Relaxed structures from a DFT study of gaseous AlF2Br; name: bromodifluoroaluminium

They can include metastable forms and fragments. An ion may have rearranged or come apart. Learned potentials proposed many of the starting structures.

The neutral form of AlF2Br (1 Al, 1 Br and 2 F atoms, singlet), relaxed in ωB97X-D3(BJ):
4
pbc="F F F"
Al 0.122 0.059 -0.017
F 0.397 1.019 -1.315
F 1.328 -0.176 1.065
Br -1.848 -0.903 0.268

The cation of AlF2Br (1 Al, 1 Br and 2 F atoms, charge +1, doublet), relaxed in ωB97X-D3(BJ):
4
pbc="F F F"
Al 0.339 0.153 -0.053
F 0.26 1.014 -1.408
F 1.243 -0.339 1.183
Br -1.842 -0.828 0.279

The anion of AlF2Br (1 Al, 1 Br and 2 F atoms, charge -1, doublet), relaxed in ωB97X-D3(BJ):
4
pbc="F F F"
Al 0.033 0.479 0.265
F 0.24 0.97 -1.35
F 1.445 -0.303 0.802
Br -1.718 -1.146 0.283
